Relaxed point defects in La3Sb5O12 (I-43m)

Each is one defect in a periodic cell, named by the atoms that it adds and removes. Nearby atoms may have rearranged, and its site needn't be the most stable one. Unless it was free, the lattice is the bulk crystal's, which may come from another functional.

N in place of one O atom (La12NO47Sb20, charge -1), loosely relaxed in r2SCAN:
80
Lattice="0 0 -11.1922 0 11.1922 0 11.1922 0 0" pbc="T T T"
La 5.556 2.801 -11.17
Sb 11.16 3.138 -11.186
La 2.802 5.553 -11.17
La 8.385 5.628 -11.163
Sb 0.033 8.062 -11.19
La 5.629 8.382 -11.161
Sb 3.136 11.158 -11.183
O 4.388 1.027 -10.128
O 1.029 4.389 -10.128
O 10.13 6.85 -10.107
O 6.858 10.127 -10.109
O 6.708 4.51 -9.961
O 4.514 6.703 -9.963
O 7.483 1.547 -9.66
O 9.644 3.707 -9.651
O 1.546 7.479 -9.656
O 3.705 9.642 -9.65
O 4.092 4.088 -9.416
O 7.208 7.205 -9.387
Sb 5.445 5.442 -8.758
La 5.602 -0.001 -8.392
Sb 8.363 2.821 -8.381
La 0.002 5.601 -8.388
Sb 2.82 8.362 -8.378
Sb 8.434 8.433 -8.437
Sb 2.555 2.553 -8.254
Sb 0.049 0.056 -8.081
O 9.619 1.544 -7.489
O 1.546 9.617 -7.481
O 4.06 1.857 -7.112
O 1.864 4.06 -7.11
O 9.307 7.144 -7.144
O 7.144 9.308 -7.147
N 1.267 1.268 -7.027
O 10.2 10.2 -6.759
O 6.67 1.244 -6.677
O 9.944 4.523 -6.674
O 1.252 6.671 -6.676
O 4.525 9.948 -6.675
La 8.411 0.011 -5.613
Sb 5.578 2.453 -5.586
La -0.001 2.792 -5.606
Sb 2.462 5.581 -5.583
Sb 8.719 5.62 -5.604
La 0.009 8.409 -5.613
Sb 5.622 8.724 -5.606
La 2.791 11.188 -5.608
O 4.512 1.215 -4.5
O 1.224 4.512 -4.499
O 9.956 6.693 -4.518
O 6.693 9.964 -4.521
O 10.107 1.091 -4.349
O 1.09 10.106 -4.347
O 7.116 1.911 -4.071
O 9.264 4.1 -4.055
O 1.91 7.118 -4.072
O 4.103 9.256 -4.055
O 1.52 1.521 -3.696
O 9.668 9.67 -3.7
Sb 0.002 0.004 -3.128
Sb 2.791 2.786 -2.796
Sb 8.38 2.816 -2.793
La 11.181 5.6 -2.794
Sb 2.816 8.379 -2.792
Sb 8.402 8.403 -2.802
La 5.597 11.177 -2.792
Sb 5.595 5.594 -2.474
O 7.105 4.07 -1.9
O 4.072 7.102 -1.902
O 3.683 1.512 -1.529
O 1.515 3.675 -1.529
O 9.677 7.515 -1.532
O 7.507 9.677 -1.536
O 4.5 4.498 -1.269
O 6.679 6.679 -1.249
O 6.824 1.092 -1.088
O 10.089 4.369 -1.085
O 1.09 6.817 -1.085
O 4.362 10.083 -1.084
Sb 8.067 0.032 -0.001

N in place of one O atom (La12NO47Sb20, charge +1), loosely relaxed in r2SCAN:
80
Lattice="0 0 -11.1922 0 11.1922 0 11.1922 0 0" pbc="T T T"
Sb 11.142 3.03 -11.18
Sb -0.001 8.021 -11.191
Sb 3.028 11.143 -11.178
La 5.495 2.764 -11.121
La 2.76 5.495 -11.122
O 10.116 6.778 -10.111
O 6.772 10.117 -10.112
O 3.989 1.169 -9.916
O 1.165 3.992 -9.918
O 6.615 4.507 -9.94
O 4.506 6.614 -9.938
O 9.622 3.675 -9.709
O 3.676 9.621 -9.708
O 7.408 1.539 -9.624
O 1.538 7.407 -9.622
O 3.872 3.874 -9.339
O 7.126 7.128 -9.237
Sb 5.7 5.7 -8.696
La 5.585 0.032 -8.388
Sb 8.376 2.8 -8.391
La 0.028 5.586 -8.388
Sb 2.799 8.376 -8.391
Sb 8.428 8.429 -8.386
Sb 0.051 0.051 -8.266
Sb 2.747 2.749 -8.233
O 9.699 1.548 -7.562
O 1.546 9.699 -7.562
N 1.408 1.409 -7.445
O 4.126 1.924 -7.131
O 1.915 4.127 -7.134
O 9.33 7.175 -7.12
O 7.176 9.335 -7.121
O 10.249 10.249 -6.858
O 6.705 1.251 -6.677
O 9.997 4.546 -6.659
O 1.255 6.705 -6.677
O 4.548 9.999 -6.661
La 2.82 0.061 -5.677
La 0.061 2.82 -5.674
La 8.449 0.02 -5.629
Sb 8.761 5.621 -5.57
La 0.016 8.447 -5.628
Sb 5.624 8.765 -5.571
Sb 5.678 2.483 -5.541
Sb 2.489 5.677 -5.543
O 4.531 1.246 -4.533
O 1.254 4.53 -4.532
O 9.987 6.715 -4.505
O 6.717 9.993 -4.508
O 10.178 1.122 -4.431
O 1.123 10.176 -4.432
O 7.148 1.909 -4.056
O 1.908 7.149 -4.06
O 9.301 4.098 -4.043
O 4.1 9.3 -4.045
O 1.571 1.568 -3.764
O 9.697 9.696 -3.713
Sb 0.05 0.048 -3.177
La 5.585 0.005 -2.796
Sb 2.81 2.806 -2.768
Sb 8.411 2.816 -2.78
La 0.009 5.587 -2.795
Sb 2.817 8.411 -2.783
Sb 8.424 8.427 -2.802
Sb 5.589 5.59 -2.425
O 7.14 4.069 -1.874
O 4.069 7.139 -1.878
O 3.664 1.518 -1.482
O 1.519 3.656 -1.483
O 9.687 7.509 -1.527
O 7.5 9.688 -1.53
O 4.512 4.514 -1.178
O 6.676 6.678 -1.206
O 10.145 4.355 -1.052
O 4.346 10.142 -1.052
O 6.751 1.088 -1.036
O 1.086 6.758 -1.036
Sb 8.015 -0.001 -0.001
La 8.385 5.551 -0.009
La 5.548 8.385 -0.009

N in place of one O atom (La12NO47Sb20, charge +3), loosely relaxed in r2SCAN:
80
Lattice="0 0 -11.1922 0 11.1922 0 11.1922 0 0" pbc="T T T"
La 2.757 5.601 -11.165
La 8.367 5.602 -11.183
Sb 11.17 8.044 -11.185
La 5.606 8.368 -11.19
Sb 8.053 11.157 -11.178
La 5.622 2.737 -11.15
Sb 11.048 3.118 -11.029
Sb 3.098 11.032 -11.049
O 4.336 1.042 -10.114
O 1.04 4.37 -10.097
O 10.081 6.833 -10.1
O 6.825 10.08 -10.1
O 6.641 4.504 -10.001
O 4.512 6.64 -9.996
O 1.529 7.472 -9.666
O 7.464 1.524 -9.64
O 9.623 3.679 -9.619
O 3.691 9.62 -9.635
O 4.048 4.027 -9.337
O 7.116 7.107 -9.274
Sb 5.59 5.583 -8.739
Sb 2.782 2.794 -8.384
La 11.162 5.63 -8.38
Sb 2.783 8.339 -8.362
Sb 8.389 8.394 -8.376
La 5.612 11.176 -8.376
Sb 8.321 2.787 -8.338
Sb 11.186 11.139 -8.027
O 1.526 9.638 -7.479
O 9.613 1.55 -7.428
O 4.053 1.882 -7.107
O 1.903 4.131 -7.139
O 9.308 7.142 -7.09
O 7.123 9.315 -7.112
O 1.059 1.055 -6.803
O 10.107 10.109 -6.762
O 9.946 4.515 -6.673
O 1.282 6.709 -6.705
O 4.5 9.947 -6.669
O 6.638 1.249 -6.647
La 11.099 2.758 -5.672
Sb 2.582 5.63 -5.723
La 2.833 0.003 -5.639
La 8.356 0.014 -5.586
Sb 5.534 2.488 -5.571
Sb 8.731 5.613 -5.579
La 0.023 8.394 -5.579
Sb 5.607 8.713 -5.602
N 2.343 3.144 -4.451
O 1.481 4.348 -4.462
O 10.04 6.63 -4.519
O 6.671 9.95 -4.503
O 4.404 1.351 -4.376
O 10.187 1.077 -4.258
O 1.099 10.233 -4.269
O 7.1 1.875 -4.059
O 9.296 4.041 -4.061
O 1.921 7.018 -4.108
O 4.073 9.241 -4.071
O 9.633 9.587 -3.68
Sb 10.959 10.954 -3.038
Sb 8.354 2.79 -2.792
Sb 2.82 8.297 -2.823
Sb 8.319 8.291 -2.768
La 5.574 11.15 -2.788
La 11.17 5.556 -2.747
Sb 5.647 5.601 -2.614
Sb 3.016 3.011 -2.548
O 7.046 4.077 -1.927
O 4.084 6.99 -1.937
O 4.333 4.268 -1.676
O 3.733 1.555 -1.566
O 1.602 3.843 -1.566
O 9.636 7.427 -1.543
O 7.488 9.598 -1.521
O 6.666 6.656 -1.306
O 6.807 1.036 -1.061
O 1.056 6.804 -1.07
O 4.317 10.081 -1.062
O 10.097 4.338 -1.038

N in place of one O atom (La12NO47Sb20, charge +2, atomic moments summing to 0.7 μB), loosely relaxed in r2SCAN:
80
Lattice="0 0 -11.1922 0 11.1922 0 11.1922 0 0" pbc="T T T"
Sb 8.025 0.003 -11.184
Sb 0.001 8.023 -11.182
Sb 11.131 3.122 -11.135
Sb 3.116 11.13 -11.133
O 4.34 1.088 -10.114
O 1.088 4.349 -10.118
O 6.623 4.517 -10.072
O 4.516 6.626 -10.072
O 10.1 6.806 -10.104
O 6.81 10.102 -10.103
O 7.453 1.541 -9.664
O 9.662 3.683 -9.674
O 1.539 7.449 -9.663
O 3.685 9.659 -9.675
O 4.037 4.038 -9.362
O 7.114 7.118 -9.32
Sb 5.591 5.592 -8.795
La 5.601 0.021 -8.391
Sb 2.799 2.802 -8.371
Sb 8.376 2.799 -8.401
La 0.021 5.602 -8.392
Sb 2.796 8.374 -8.403
Sb 8.383 8.384 -8.39
Sb 11.176 11.174 -8.034
O 9.628 1.526 -7.496
O 1.525 9.628 -7.493
O 4.065 1.948 -7.055
O 1.939 4.067 -7.057
O 9.3 7.116 -7.115
O 7.117 9.301 -7.114
O 1.059 1.058 -6.779
O 10.103 10.104 -6.793
O 6.592 1.294 -6.622
O 10.025 4.517 -6.641
O 1.296 6.595 -6.624
O 4.519 10.019 -6.642
La 8.36 0.046 -5.63
La 2.825 0.06 -5.578
Sb 5.585 2.659 -5.608
La 0.06 2.819 -5.576
Sb 2.661 5.586 -5.61
Sb 8.772 5.604 -5.585
La 0.045 8.36 -5.629
Sb 5.607 8.77 -5.584
O 10.062 6.626 -4.508
O 6.63 10.058 -4.508
O 10.084 1.112 -4.405
O 1.114 10.084 -4.409
O 1.874 4.238 -4.253
O 4.239 1.871 -4.249
O 7.037 1.961 -4.095
O 1.957 7.038 -4.097
O 9.339 4.051 -4.043
O 4.053 9.341 -4.044
N 1.54 1.537 -3.69
O 9.736 9.733 -3.561
Sb 0.058 0.055 -3.249
La 5.525 0.077 -2.803
Sb 2.806 2.805 -2.764
Sb 8.342 2.809 -2.818
La 0.081 5.524 -2.802
Sb 2.809 8.344 -2.822
Sb 8.433 8.432 -2.767
Sb 5.603 5.604 -2.687
O 7.027 4.081 -1.964
O 4.079 7.027 -1.966
O 4.226 4.224 -1.927
O 3.737 1.592 -1.536
O 1.594 3.739 -1.538
O 9.641 7.462 -1.513
O 7.462 9.643 -1.515
O 6.63 6.634 -1.345
O 6.775 1.069 -1.082
O 10.124 4.349 -1.099
O 1.067 6.777 -1.083
O 4.342 10.123 -1.1
La 5.538 2.79 -0.071
La 2.79 5.541 -0.074
La 8.38 5.61 -0.051
La 5.61 8.385 -0.051

N in place of one O atom (La24NO95Sb40, atomic moments summing to 0.7 μB), relaxed in r2SCAN:
160
Lattice="-11.1922 -11.1922 0 -11.1922 0 -11.1922 0 -11.1922 -11.1922" pbc="T T T"
O -15.262 -15.262 -20.465
O -18.369 -18.368 -20.448
Sb -16.809 -16.809 -19.894
Sb -13.981 -13.982 -19.598
Sb -19.645 -19.644 -19.437
Sb -11.128 -11.131 -19.357
O -9.636 -12.723 -18.708
O -12.722 -9.64 -18.71
N -9.856 -9.857 -18.374
O -18.249 -20.461 -18.301
O -20.463 -18.248 -18.302
O -13.07 -15.231 -18.315
O -15.23 -13.071 -18.316
O -12.158 -12.16 -18.006
Sb -16.734 -19.901 -16.759
Sb -13.64 -16.763 -16.785
Sb -19.901 -16.735 -16.759
La -11.17 -13.953 -16.82
Sb -16.762 -13.641 -16.787
La -13.952 -11.172 -16.821
La -8.373 -11.155 -16.838
La -11.155 -8.374 -16.838
O -12.403 -15.682 -15.709
O -15.682 -12.404 -15.71
O -6.653 -9.948 -15.713
O -9.949 -6.653 -15.714
O -10.083 -12.233 -15.596
O -12.234 -10.082 -15.594
O -13.079 -18.303 -15.255
O -9.286 -15.248 -15.261
O -18.303 -13.082 -15.257
O -7.104 -13.097 -15.256
O -15.247 -9.287 -15.261
O -13.096 -7.104 -15.255
O -15.233 -20.489 -15.248
O -20.489 -15.234 -15.248
O -12.695 -12.693 -14.899
O -9.638 -9.639 -14.937
Sb -11.16 -11.161 -14.352
Sb -13.967 -19.577 -13.979
La -11.179 -16.772 -13.992
Sb -19.576 -13.968 -13.98
Sb -13.964 -13.965 -13.999
Sb -8.383 -13.985 -13.987
La -16.771 -11.18 -13.992
La -5.594 -11.196 -13.99
Sb -13.983 -8.385 -13.987
Sb -8.38 -8.381 -14.004
La -11.195 -5.594 -13.99
Sb -16.778 -16.781 -13.665
O -15.249 -18.311 -13.093
O -18.311 -15.251 -13.094
O -7.124 -15.261 -13.08
O -15.257 -7.125 -13.078
O -9.661 -18.691 -12.703
O -12.7 -14.867 -12.722
O -14.869 -12.7 -12.724
O -3.7 -12.723 -12.716
O -18.689 -9.663 -12.703
O -7.495 -9.662 -12.734
O -9.661 -7.495 -12.734
O -12.723 -3.697 -12.713
O -15.694 -15.695 -12.439
O -6.671 -6.673 -12.438
O -12.263 -18.012 -12.273
O -10.096 -15.564 -12.258
O -18.01 -12.263 -12.272
O -6.83 -12.275 -12.273
O -15.561 -10.097 -12.26
O -4.356 -10.106 -12.278
O -12.275 -6.831 -12.274
O -10.107 -4.357 -12.277
Sb -11.207 -19.263 -11.185
La -13.981 -16.776 -11.195
La -8.404 -16.822 -11.16
Sb -11.175 -14.319 -11.189
La -16.774 -13.982 -11.195
La -5.605 -13.994 -11.18
Sb -19.261 -11.207 -11.184
Sb -14.317 -11.176 -11.19
Sb -8.06 -11.188 -11.194
Sb -3.129 -11.19 -11.191
La -16.817 -8.407 -11.161
La -5.59 -8.389 -11.199
Sb -11.186 -8.06 -11.195
La -13.993 -5.605 -11.179
La -8.388 -5.59 -11.199
Sb -11.189 -3.128 -11.19
O -10.103 -18.085 -10.062
O -12.262 -15.547 -10.109
O -15.546 -12.262 -10.11
O -4.358 -12.275 -10.106
O -18.084 -10.103 -10.061
O -6.828 -10.104 -10.114
O -10.104 -6.827 -10.115
O -12.275 -4.355 -10.103
O -4.511 -6.667 -9.97
O -6.667 -4.509 -9.969
O -6.684 -15.729 -9.943
O -15.73 -6.683 -9.945
O -12.734 -18.671 -9.675
O -18.668 -12.734 -9.674
O -7.49 -12.722 -9.663
O -3.703 -9.652 -9.666
O -12.721 -7.491 -9.663
O -9.65 -3.703 -9.665
O -9.655 -14.896 -9.648
O -14.895 -9.656 -9.649
O -15.248 -15.249 -9.3
O -7.12 -7.118 -9.295
Sb -5.588 -5.588 -8.733
La -11.18 -16.766 -8.387
Sb -13.975 -13.977 -8.403
Sb -8.384 -13.987 -8.383
La -16.764 -11.181 -8.387
La -5.588 -11.179 -8.396
Sb -13.986 -8.385 -8.383
Sb -8.39 -8.39 -8.396
Sb -2.807 -8.373 -8.396
La -11.178 -5.588 -8.395
Sb -8.371 -2.808 -8.395
Sb -11.179 -11.181 -8.063
O -9.651 -12.71 -7.492
O -12.709 -9.654 -7.494
O -13.081 -15.247 -7.129
O -15.247 -13.082 -7.13
O -7.118 -9.284 -7.123
O -9.287 -7.117 -7.125
O -12.264 -12.266 -6.836
O -10.099 -10.101 -6.825
O -9.945 -15.675 -6.668
O -6.661 -12.419 -6.678
O -15.676 -9.944 -6.669
O -4.503 -9.945 -6.683
O -12.416 -6.661 -6.676
O -1.22 -6.658 -6.674
O -9.943 -4.502 -6.684
O -6.658 -1.222 -6.676
La -11.189 -13.974 -5.588
La -13.976 -11.19 -5.591
La -8.38 -11.184 -5.593
Sb -5.585 -8.72 -5.594
La -11.183 -8.381 -5.593
Sb -8.72 -5.585 -5.595
Sb -2.459 -5.583 -5.592
Sb -5.583 -2.46 -5.594
O -6.671 -9.944 -4.507
O -9.943 -6.671 -4.508
O -1.232 -4.497 -4.51
O -4.497 -1.233 -4.511
O -10.099 -12.262 -4.354
O -12.264 -10.099 -4.354
O -12.715 -12.712 -3.686
O -9.653 -9.654 -3.694
Sb -11.18 -11.179 -3.121
Sb -8.386 -8.387 -2.786
Sb -2.797 -2.797 -2.795
Sb -5.596 -5.601 -2.452
O -6.678 -6.681 -1.215
O -4.514 -4.516 -1.219

Sn in place of one Sb atom (La12O48Sb19Sn, charge +1), loosely relaxed in r2SCAN:
80
Lattice="0 0 -11.1922 0 11.1922 0 11.1922 0 0" pbc="T T T"
Sb 8.004 0.009 -11.184
Sb 0.01 8.01 -11.184
La 5.519 2.796 -11.142
La 2.794 5.517 -11.143
O 10.154 6.745 -10.107
O 6.739 10.153 -10.108
O 6.676 4.495 -9.966
O 4.495 6.675 -9.967
O 3.801 1.321 -9.869
O 1.32 3.8 -9.873
O 9.72 3.644 -9.674
O 3.648 9.718 -9.673
O 7.433 1.55 -9.643
O 1.55 7.43 -9.644
O 4.064 4.062 -9.363
O 7.11 7.111 -9.292
Sb 5.593 5.593 -8.741
La 5.52 0.049 -8.396
Sn 2.805 2.801 -8.393
Sb 8.414 2.791 -8.402
La 0.051 5.518 -8.396
Sb 2.79 8.411 -8.403
Sb 8.381 8.381 -8.4
Sb -0.001 -0.001 -8.22
O 9.719 1.518 -7.548
O 1.518 9.717 -7.548
O 1.321 1.322 -7.39
O 4.064 1.835 -7.129
O 1.84 4.063 -7.131
O 9.302 7.132 -7.128
O 7.133 9.302 -7.128
O 10.186 10.185 -6.857
O 6.674 1.228 -6.698
O 9.992 4.519 -6.67
O 1.237 6.676 -6.701
O 4.523 9.991 -6.671
La 2.794 0.048 -5.675
La 0.052 2.797 -5.672
Sb 5.593 2.453 -5.597
Sb 2.458 5.594 -5.6
Sb 8.742 5.597 -5.592
La 11.186 8.396 -5.628
Sb 5.601 8.741 -5.591
La 8.4 11.187 -5.629
O 4.494 1.225 -4.518
O 1.237 4.493 -4.517
O 9.965 6.681 -4.508
O 6.682 9.971 -4.511
O 10.155 1.086 -4.447
O 1.086 10.151 -4.447
O 7.11 1.896 -4.079
O 9.302 4.062 -4.057
O 1.898 7.113 -4.082
O 4.065 9.304 -4.059
O 1.55 1.548 -3.762
O 9.674 9.673 -3.709
Sb 0.01 0.008 -3.184
Sb 2.79 2.787 -2.779
Sb 8.38 2.789 -2.809
La 11.187 5.562 -2.796
Sb 2.793 8.38 -2.813
Sb 8.407 8.406 -2.787
La 5.563 11.182 -2.792
Sb 5.601 5.599 -2.451
O 7.134 4.063 -1.887
O 4.065 7.132 -1.893
O 3.648 1.517 -1.472
O 1.519 3.642 -1.475
O 9.675 7.488 -1.519
O 7.485 9.674 -1.521
O 4.522 4.521 -1.201
O 6.682 6.681 -1.222
O 6.74 1.085 -1.04
O 10.186 4.332 -1.008
O 1.085 6.745 -1.042
O 4.327 10.182 -1.008
Sb -0.001 2.968 -0.002
La 8.401 5.564 -0.007
La 5.564 8.399 -0.009
Sb 2.969 11.191 0.001

Sn in place of one Sb atom (La24O96Sb39Sn, charge -1), loosely relaxed in r2SCAN:
160
Lattice="-11.1922 -11.1922 0 -11.1922 0 -11.1922 0 -11.1922 -11.1922" pbc="T T T"
O -18.302 -18.297 -20.591
O -15.253 -15.254 -20.522
Sb -16.869 -16.869 -19.957
Sn -19.673 -19.673 -19.671
Sb -13.997 -13.998 -19.607
Sb -11.194 -11.196 -19.25
O -9.664 -12.738 -18.692
O -12.738 -9.666 -18.693
O -18.301 -20.591 -18.296
O -20.596 -18.301 -18.3
O -13.099 -15.269 -18.327
O -15.268 -13.098 -18.328
O -12.286 -12.288 -18.032
O -10.157 -10.159 -17.957
Sb -16.868 -19.957 -16.867
Sb -19.959 -16.87 -16.869
Sb -13.665 -16.797 -16.796
La -11.201 -13.992 -16.793
Sb -16.795 -13.667 -16.799
La -13.991 -11.202 -16.793
La -8.388 -11.203 -16.799
La -11.203 -8.389 -16.8
O -12.433 -15.713 -15.712
O -15.713 -12.434 -15.713
O -6.694 -9.968 -15.682
O -9.968 -6.696 -15.683
O -10.113 -12.288 -15.548
O -12.288 -10.112 -15.547
O -15.253 -20.521 -15.254
O -13.098 -18.328 -15.268
O -20.522 -15.256 -15.256
O -9.296 -15.263 -15.262
O -18.329 -13.103 -15.273
O -7.122 -13.105 -15.263
O -15.262 -9.298 -15.262
O -13.103 -7.123 -15.261
O -12.733 -12.729 -14.896
O -9.671 -9.672 -14.882
Sb -11.193 -11.193 -14.326
Sb -13.997 -19.608 -13.998
La -11.2 -16.794 -13.991
Sb -19.606 -14.001 -14
Sb -14.002 -14.002 -14.002
Sb -8.396 -13.991 -13.99
La -16.793 -11.202 -13.991
La -5.589 -11.187 -13.996
Sb -13.99 -8.398 -13.99
Sb -8.395 -8.397 -13.997
La -11.187 -5.591 -13.996
Sb -16.795 -16.799 -13.667
O -15.267 -18.329 -13.098
O -18.328 -15.274 -13.104
O -7.122 -15.264 -13.104
O -15.262 -7.123 -13.103
O -9.664 -18.692 -12.737
O -12.732 -14.896 -12.729
O -14.901 -12.732 -12.732
O -3.69 -12.718 -12.718
O -18.691 -9.665 -12.737
O -7.498 -9.662 -12.717
O -9.661 -7.499 -12.717
O -12.718 -3.689 -12.716
O -15.713 -15.714 -12.434
O -6.684 -6.687 -12.433
O -12.287 -18.032 -12.288
O -10.113 -15.548 -12.287
O -18.03 -12.288 -12.287
O -6.827 -12.275 -12.274
O -15.548 -10.113 -12.288
O -4.361 -10.111 -12.27
O -12.275 -6.831 -12.276
O -10.111 -4.363 -12.27
Sb -11.194 -19.25 -11.196
La -13.991 -16.794 -11.201
La -8.389 -16.8 -11.203
Sb -11.193 -14.326 -11.192
La -16.793 -13.992 -11.202
La -5.588 -13.997 -11.186
Sb -19.249 -11.196 -11.195
Sb -14.327 -11.194 -11.194
Sb -8.062 -11.196 -11.195
Sb -3.128 -11.188 -11.188
La -16.8 -8.39 -11.203
La -5.599 -8.397 -11.198
Sb -11.195 -8.064 -11.196
La -13.996 -5.59 -11.186
La -8.396 -5.601 -11.199
Sb -11.187 -3.129 -11.187
O -10.158 -17.956 -10.159
O -17.956 -10.159 -10.158
O -12.288 -15.546 -10.111
O -15.547 -12.289 -10.112
O -4.361 -12.271 -10.111
O -6.837 -10.109 -10.108
O -10.109 -6.837 -10.109
O -12.271 -4.361 -10.11
O -6.694 -15.683 -9.969
O -15.684 -6.695 -9.969
O -4.518 -6.678 -9.965
O -6.679 -4.518 -9.965
O -12.738 -18.692 -9.665
O -9.671 -14.882 -9.671
O -18.691 -12.738 -9.665
O -7.497 -12.718 -9.661
O -14.882 -9.672 -9.672
O -3.711 -9.662 -9.662
O -12.718 -7.5 -9.663
O -9.661 -3.713 -9.661
O -15.262 -15.262 -9.297
O -7.129 -7.127 -9.294
Sb -5.596 -5.595 -8.731
La -11.203 -16.8 -8.389
Sb -13.99 -13.991 -8.398
Sb -8.395 -13.998 -8.396
La -16.8 -11.203 -8.389
La -5.598 -11.198 -8.397
Sb -13.997 -8.397 -8.397
Sb -8.401 -8.401 -8.4
Sb -2.814 -8.391 -8.39
La -11.197 -5.599 -8.397
Sb -8.389 -2.815 -8.39
Sb -11.195 -11.197 -8.064
O -9.66 -12.718 -7.498
O -12.717 -9.663 -7.5
O -13.104 -15.263 -7.122
O -15.262 -13.104 -7.123
O -7.129 -9.293 -7.126
O -9.295 -7.128 -7.128
O -12.275 -12.277 -6.832
O -10.108 -10.109 -6.838
O -9.969 -15.684 -6.695
O -6.684 -12.432 -6.686
O -15.684 -9.969 -6.694
O -4.518 -9.964 -6.678
O -12.429 -6.684 -6.683
O -1.277 -6.685 -6.684
O -9.963 -4.518 -6.679
O -6.685 -1.278 -6.685
La -11.187 -13.997 -5.59
La -13.996 -11.187 -5.59
La -8.396 -11.199 -5.6
Sb -5.596 -8.731 -5.595
La -11.197 -8.397 -5.599
Sb -8.73 -5.596 -5.596
Sb -2.487 -5.592 -5.591
Sb -5.591 -2.487 -5.592
O -6.679 -9.964 -4.517
O -9.963 -6.679 -4.518
O -1.247 -4.515 -4.514
O -4.514 -1.247 -4.515
O -10.111 -12.271 -4.364
O -12.27 -10.111 -4.362
O -12.719 -12.717 -3.689
O -9.661 -9.662 -3.712
Sb -11.187 -11.187 -3.13
Sb -8.389 -8.391 -2.814
Sb -2.797 -2.797 -2.797
Sb -5.591 -5.593 -2.487
O -6.685 -6.687 -1.278
O -4.514 -4.515 -1.247
